Relaxed structures from a DFT study of cyclo[C(CH3)CH2CH2CHCHCH] adsorbed on Mo(110)

They can include metastable forms and reference structures, such as a clean host or a free molecule. Learned potentials proposed many of the starting structures, and made any amorphous part.

A slab (C7H10Mo64), relaxed in rev-vdW-DF2 with the first 32 atoms held:
81
Lattice="10.9074 0 0 -3.6358 10.2836 0 0 0 25" pbc="T T F"
Mo 0 0 6
Mo 2.727 0 6
Mo 5.454 0 6
Mo 8.181 0 6
Mo -0.909 2.571 6
Mo 1.818 2.571 6
Mo 4.545 2.571 6
Mo 7.272 2.571 6
Mo -1.818 5.142 6
Mo 0.909 5.142 6
Mo 3.636 5.142 6
Mo 6.363 5.142 6
Mo -2.727 7.713 6
Mo 0 7.713 6
Mo 2.727 7.713 6
Mo 5.454 7.713 6
Mo 0.909 1.285 8.226
Mo 3.636 1.285 8.226
Mo 6.363 1.285 8.226
Mo 9.089 1.285 8.226
Mo 0 3.856 8.226
Mo 2.727 3.856 8.226
Mo 5.454 3.856 8.226
Mo 8.181 3.856 8.226
Mo -0.909 6.427 8.226
Mo 1.818 6.427 8.226
Mo 4.545 6.427 8.226
Mo 7.272 6.427 8.226
Mo -1.818 8.998 8.226
Mo 0.909 8.998 8.226
Mo 3.636 8.998 8.226
Mo 6.363 8.998 8.226
Mo 5.464 0.009 10.446
Mo 0.889 5.135 10.445
Mo -0.904 2.567 10.478
Mo 1.821 2.566 10.453
Mo 4.543 2.572 10.454
Mo 7.276 2.573 10.473
Mo 6.359 5.141 10.459
Mo 9.086 5.136 10.463
Mo 3.618 5.154 10.471
Mo -2.717 7.706 10.463
Mo 0.008 7.696 10.464
Mo 2.725 7.731 10.453
Mo 5.453 7.715 10.456
Mo -3.636 10.282 10.458
Mo -0.896 10.277 10.466
Mo 4.551 10.28 10.471
Mo 0.907 1.281 12.61
Mo 3.622 1.309 12.603
Mo 6.362 1.294 12.577
Mo 9.096 1.274 12.614
Mo 0.03 3.834 12.6
Mo 2.766 3.822 12.587
Mo 5.469 3.856 12.611
Mo 8.171 3.85 12.597
Mo 4.576 6.401 12.594
Mo 7.248 6.419 12.58
Mo -1.84 9.032 12.58
Mo 3.647 8.961 12.62
Mo 6.368 8.996 12.608
Mo -0.875 6.422 12.679
Mo 1.824 6.429 12.716
Mo 0.888 9.007 12.679
H -1.646 6.992 14.354
C 0.429 6.011 14.686
C 1.896 8.049 14.672
C 1.776 6.595 14.852
H 2.892 8.458 14.944
C 0.742 8.931 14.918
H 0.381 4.964 15.026
C -0.757 6.835 15.13
H 5.641 0.408 15.23
H 2.526 6.062 15.44
H 3.899 0.707 15.477
C -0.411 8.235 15.633
H -1.313 8.876 15.611
C 1.07 10.246 15.61
H -1.334 6.271 15.881
H -0.128 8.135 16.703
H 1.194 10.091 16.702

A slab (C7H10Mo64), relaxed in rev-vdW-DF2 with the first 32 atoms held:
81
Lattice="10.9074 0 0 -3.6358 10.2836 0 0 0 25" pbc="T T F"
Mo 0 0 6
Mo 2.727 0 6
Mo 5.454 0 6
Mo 8.181 0 6
Mo -0.909 2.571 6
Mo 1.818 2.571 6
Mo 4.545 2.571 6
Mo 7.272 2.571 6
Mo -1.818 5.142 6
Mo 0.909 5.142 6
Mo 3.636 5.142 6
Mo 6.363 5.142 6
Mo -2.727 7.713 6
Mo 0 7.713 6
Mo 2.727 7.713 6
Mo 5.454 7.713 6
Mo 0.909 1.285 8.226
Mo 3.636 1.285 8.226
Mo 6.363 1.285 8.226
Mo 9.089 1.285 8.226
Mo 0 3.856 8.226
Mo 2.727 3.856 8.226
Mo 5.454 3.856 8.226
Mo 8.181 3.856 8.226
Mo -0.909 6.427 8.226
Mo 1.818 6.427 8.226
Mo 4.545 6.427 8.226
Mo 7.272 6.427 8.226
Mo -1.818 8.998 8.226
Mo 0.909 8.998 8.226
Mo 3.636 8.998 8.226
Mo 6.363 8.998 8.226
Mo 4.557 2.584 10.434
Mo 5.438 0.008 10.492
Mo 8.171 0.005 10.463
Mo 10.899 0.001 10.463
Mo -0.905 2.564 10.458
Mo 1.834 2.558 10.486
Mo 7.27 2.568 10.458
Mo -1.814 5.137 10.463
Mo 0.916 5.141 10.453
Mo 3.634 5.147 10.47
Mo 6.376 5.168 10.454
Mo 0.011 7.707 10.459
Mo 2.719 7.716 10.461
Mo 5.449 7.715 10.463
Mo 8.177 7.708 10.473
Mo -0.919 10.267 10.451
Mo 0.875 1.307 12.63
Mo 9.084 1.292 12.602
Mo -0.01 3.856 12.614
Mo 2.659 3.875 12.621
Mo 5.481 3.861 12.576
Mo 8.206 3.853 12.596
Mo -0.892 6.393 12.589
Mo 1.803 6.446 12.618
Mo 4.529 6.423 12.604
Mo 7.258 6.423 12.595
Mo -1.833 8.979 12.568
Mo 0.933 8.992 12.634
Mo 3.652 8.98 12.597
Mo 6.34 9.006 12.605
Mo 3.591 1.238 12.747
Mo 6.36 1.287 12.663
C 5.013 2.397 14.453
C 3.541 2.504 14.561
H 5.469 3.421 14.639
H 6.631 0.866 14.694
C 2.77 1.304 14.783
H 3.092 3.499 14.81
H -1.913 9.053 14.798
C 3.533 0.059 14.88
H 1.717 1.375 15.108
C 5.745 1.33 15.257
H -0.415 8.216 15.355
C -0.948 9.175 15.361
C 4.827 0.186 15.697
H 1.748 9.517 15.666
H 6.269 1.788 16.114
H -1.296 9.368 16.397
H 4.535 0.345 16.755

A slab (C7H10Mo64), relaxed in rev-vdW-DF2 with the first 32 atoms held:
81
Lattice="10.9074 0 0 -3.6358 10.2836 0 0 0 25" pbc="T T F"
Mo 0 0 6
Mo 2.727 0 6
Mo 5.454 0 6
Mo 8.181 0 6
Mo -0.909 2.571 6
Mo 1.818 2.571 6
Mo 4.545 2.571 6
Mo 7.272 2.571 6
Mo -1.818 5.142 6
Mo 0.909 5.142 6
Mo 3.636 5.142 6
Mo 6.363 5.142 6
Mo -2.727 7.713 6
Mo 0 7.713 6
Mo 2.727 7.713 6
Mo 5.454 7.713 6
Mo 0.909 1.285 8.226
Mo 3.636 1.285 8.226
Mo 6.363 1.285 8.226
Mo 9.089 1.285 8.226
Mo 0 3.856 8.226
Mo 2.727 3.856 8.226
Mo 5.454 3.856 8.226
Mo 8.181 3.856 8.226
Mo -0.909 6.427 8.226
Mo 1.818 6.427 8.226
Mo 4.545 6.427 8.226
Mo 7.272 6.427 8.226
Mo -1.818 8.998 8.226
Mo 0.909 8.998 8.226
Mo 3.636 8.998 8.226
Mo 6.363 8.998 8.226
Mo 5.449 0.022 10.449
Mo -0.014 7.705 10.444
Mo -0.912 10.268 10.447
Mo 8.167 0.006 10.473
Mo -0.906 2.569 10.46
Mo 1.837 2.563 10.47
Mo 4.557 2.574 10.462
Mo 7.279 2.582 10.453
Mo 0.913 5.142 10.457
Mo 3.633 5.144 10.458
Mo 6.361 5.147 10.47
Mo 9.088 5.139 10.472
Mo 2.722 7.721 10.469
Mo 5.453 7.718 10.463
Mo 8.172 7.713 10.469
Mo -3.636 10.282 10.464
Mo 0.881 1.312 12.613
Mo 9.104 1.293 12.595
Mo -0.009 3.864 12.605
Mo 2.725 3.886 12.605
Mo 5.441 3.874 12.58
Mo 8.18 3.854 12.602
Mo -0.901 6.403 12.584
Mo 1.828 6.411 12.594
Mo 4.542 6.446 12.615
Mo 7.265 6.433 12.604
Mo -1.822 9.002 12.615
Mo 0.9 9.015 12.623
Mo 3.693 8.979 12.638
Mo 6.352 9.009 12.617
Mo 3.564 1.298 12.719
Mo 6.364 1.276 12.664
H 6.336 1.937 14.485
C 2.346 9.903 14.518
C -0.146 9.887 14.58
C 1.101 9.141 14.748
H -1.077 9.327 14.85
H 3.24 9.296 14.822
C 3.466 1.054 14.918
H 1.272 1.149 15.029
C 6.019 1.022 15.137
H 1.121 8.209 15.318
C 2.175 1.505 15.577
H 2.108 2.601 15.645
C 4.685 1.449 15.751
H 6.839 1.062 15.873
H 4.688 2.539 15.917
H 2.084 1.085 16.6
H 4.591 0.968 16.749

A slab (C7H10Mo64), relaxed in rev-vdW-DF2 with the first 32 atoms held:
81
Lattice="10.9074 0 0 -3.6358 10.2836 0 0 0 25" pbc="T T F"
Mo 0 0 6
Mo 2.727 0 6
Mo 5.454 0 6
Mo 8.181 0 6
Mo -0.909 2.571 6
Mo 1.818 2.571 6
Mo 4.545 2.571 6
Mo 7.272 2.571 6
Mo -1.818 5.142 6
Mo 0.909 5.142 6
Mo 3.636 5.142 6
Mo 6.363 5.142 6
Mo -2.727 7.713 6
Mo 0 7.713 6
Mo 2.727 7.713 6
Mo 5.454 7.713 6
Mo 0.909 1.285 8.226
Mo 3.636 1.285 8.226
Mo 6.363 1.285 8.226
Mo 9.089 1.285 8.226
Mo 0 3.856 8.226
Mo 2.727 3.856 8.226
Mo 5.454 3.856 8.226
Mo 8.181 3.856 8.226
Mo -0.909 6.427 8.226
Mo 1.818 6.427 8.226
Mo 4.545 6.427 8.226
Mo 7.272 6.427 8.226
Mo -1.818 8.998 8.226
Mo 0.909 8.998 8.226
Mo 3.636 8.998 8.226
Mo 6.363 8.998 8.226
Mo 7.275 2.566 10.444
Mo -1.807 5.158 10.44
Mo 2.728 0.001 10.462
Mo 8.172 0.001 10.451
Mo 10.897 0.011 10.462
Mo 1.818 2.572 10.458
Mo 4.553 2.564 10.469
Mo 9.98 2.583 10.481
Mo 0.909 5.137 10.465
Mo 3.636 5.141 10.452
Mo 6.38 5.131 10.476
Mo -2.724 7.713 10.461
Mo 0.003 7.715 10.472
Mo 2.734 7.714 10.474
Mo 5.457 7.706 10.456
Mo 1.815 10.27 10.45
Mo 0.942 1.283 12.584
Mo 3.624 1.285 12.6
Mo 0.004 3.865 12.606
Mo 2.716 3.855 12.604
Mo 5.405 3.913 12.615
Mo -0.888 6.428 12.587
Mo 1.831 6.425 12.607
Mo 4.548 6.418 12.607
Mo 7.274 6.437 12.609
Mo -1.818 8.995 12.609
Mo 0.891 9.007 12.594
Mo 3.639 8.986 12.602
Mo 6.383 8.977 12.576
Mo 6.395 1.286 12.652
Mo 9.102 1.259 12.694
Mo 8.183 3.858 12.71
H 9.837 1.325 14.493
C 6.663 3.161 14.566
C 7.562 0.85 14.696
C 6.411 1.734 14.793
H 5.769 3.811 14.785
C 7.965 3.752 14.924
H 7.2 5.813 15.025
H 3.735 10.098 15.023
C 8.899 1.38 15.197
H 5.512 1.424 15.332
C 7.893 5.13 15.564
H 8.881 5.612 15.607
C 8.838 2.807 15.741
H -1.047 3.214 15.827
H 9.28 0.684 15.964
H 7.496 5.062 16.6
H 8.425 2.758 16.773

A slab (C7H10Mo64), relaxed in rev-vdW-DF2 with the first 32 atoms held:
81
Lattice="10.9074 0 0 -3.6358 10.2836 0 0 0 25" pbc="T T F"
Mo 0 0 6
Mo 2.727 0 6
Mo 5.454 0 6
Mo 8.181 0 6
Mo -0.909 2.571 6
Mo 1.818 2.571 6
Mo 4.545 2.571 6
Mo 7.272 2.571 6
Mo -1.818 5.142 6
Mo 0.909 5.142 6
Mo 3.636 5.142 6
Mo 6.363 5.142 6
Mo -2.727 7.713 6
Mo 0 7.713 6
Mo 2.727 7.713 6
Mo 5.454 7.713 6
Mo 0.909 1.285 8.226
Mo 3.636 1.285 8.226
Mo 6.363 1.285 8.226
Mo 9.089 1.285 8.226
Mo 0 3.856 8.226
Mo 2.727 3.856 8.226
Mo 5.454 3.856 8.226
Mo 8.181 3.856 8.226
Mo -0.909 6.427 8.226
Mo 1.818 6.427 8.226
Mo 4.545 6.427 8.226
Mo 7.272 6.427 8.226
Mo -1.818 8.998 8.226
Mo 0.909 8.998 8.226
Mo 3.636 8.998 8.226
Mo 6.363 8.998 8.226
Mo -0.012 7.7 10.434
Mo 5.464 0.016 10.451
Mo -0.904 2.568 10.463
Mo 1.826 2.567 10.461
Mo 4.534 2.576 10.458
Mo 7.276 2.576 10.473
Mo 0.911 5.136 10.47
Mo 3.629 5.142 10.453
Mo 6.359 5.146 10.463
Mo 9.076 5.115 10.454
Mo -2.725 7.715 10.458
Mo 2.711 7.725 10.486
Mo 5.45 7.72 10.458
Mo -3.626 10.279 10.463
Mo -0.893 10.276 10.492
Mo 4.553 10.282 10.463
Mo 0.893 1.302 12.597
Mo 3.611 1.292 12.634
Mo 6.377 1.305 12.567
Mo 9.112 1.277 12.605
Mo 2.742 3.838 12.618
Mo 0.016 3.86 12.603
Mo 5.438 3.89 12.588
Mo 8.194 3.861 12.595
Mo -0.936 6.422 12.575
Mo 1.887 6.407 12.621
Mo 4.556 6.427 12.614
Mo 7.246 6.431 12.596
Mo 3.67 8.976 12.63
Mo 6.368 8.991 12.602
Mo -1.816 8.997 12.662
Mo 0.952 9.045 12.749
C -0.463 7.882 14.455
H -0.917 6.856 14.637
C 1.009 7.776 14.562
H -2.081 9.411 14.698
H 6.456 1.231 14.797
H 1.461 6.781 14.807
C 1.779 8.977 14.784
C 1.014 10.219 14.886
H 2.833 8.905 15.103
C -1.196 8.946 15.261
C 5.493 1.106 15.362
H 4.957 2.063 15.357
H 2.801 0.757 15.679
C -0.278 10.089 15.704
H -1.72 8.487 16.117
H 5.844 0.916 16.398
H 0.016 9.925 16.761
